Relaxed structures: R-3m CdCl2(0001) on P-3m1 SnSe2(0001)

1 cell of CdCl2(0001) on 1 of SnSe2(0001), with [2-1-10] along [11-20]; the film is strained by −0.1% and −0.1% in the plane and +0.4% along its normal. The learned potential PET-MAD placed the film on the substrate, for up to three pairs of terminations. DFT then relaxed up to 6 Å on each side of the interface, with the rest of the substrate held and the rest of the film rigid, and the same atoms of each slab alone.

The interface (4 Cd, 8 Cl, 8 Se and 4 Sn atoms), relaxed in r2SCAN+rVV10:
24
Lattice="3.8345 0 0 -1.9172 3.3208 0 0 0 60.48" pbc="T T F"
Se 1.925 1.112 7.667
Sn 0.008 0.003 9.235
Se 0.005 2.217 10.809
Se 1.917 1.107 13.842
Sn 0 0 15.417
Se 0 2.214 16.993
Se 1.917 1.107 20.062
Sn 0 0 21.637
Se 0 2.214 23.213
Se 1.903 1.104 26.225
Sn 1.902 3.318 27.797
Se -0.017 2.212 29.368
Cl 1.908 3.314 32.456
Cd -0.009 2.207 33.89
Cl 1.908 1.101 35.324
Cl -0.024 2.21 38.261
Cd 1.894 1.103 39.707
Cl 1.894 3.317 41.152
Cl 1.894 1.103 44.078
Cd 1.894 3.317 45.524
Cl -0.024 2.21 46.969
Cl 1.894 3.309 49.936
Cd -0.023 2.204 51.374
Cl 1.895 1.096 52.818

The strained slab of R-3m CdCl2(0001) alone (4 Cd and 8 Cl atoms), relaxed in r2SCAN+rVV10:
12
Lattice="3.8345 0 0 -1.9172 3.3208 0 0 0 33.6" pbc="T T F"
Cl 1.896 3.313 6.595
Cd -0.021 2.208 8.042
Cl 1.895 1.101 9.481
Cl -0.028 2.211 12.448
Cd 1.889 1.104 13.894
Cl 1.889 3.318 15.339
Cl 1.889 1.104 18.265
Cd 1.889 3.318 19.711
Cl -0.028 2.211 21.156
Cl 1.89 3.31 24.123
Cd -0.027 2.205 25.561
Cl 1.891 1.097 27.005
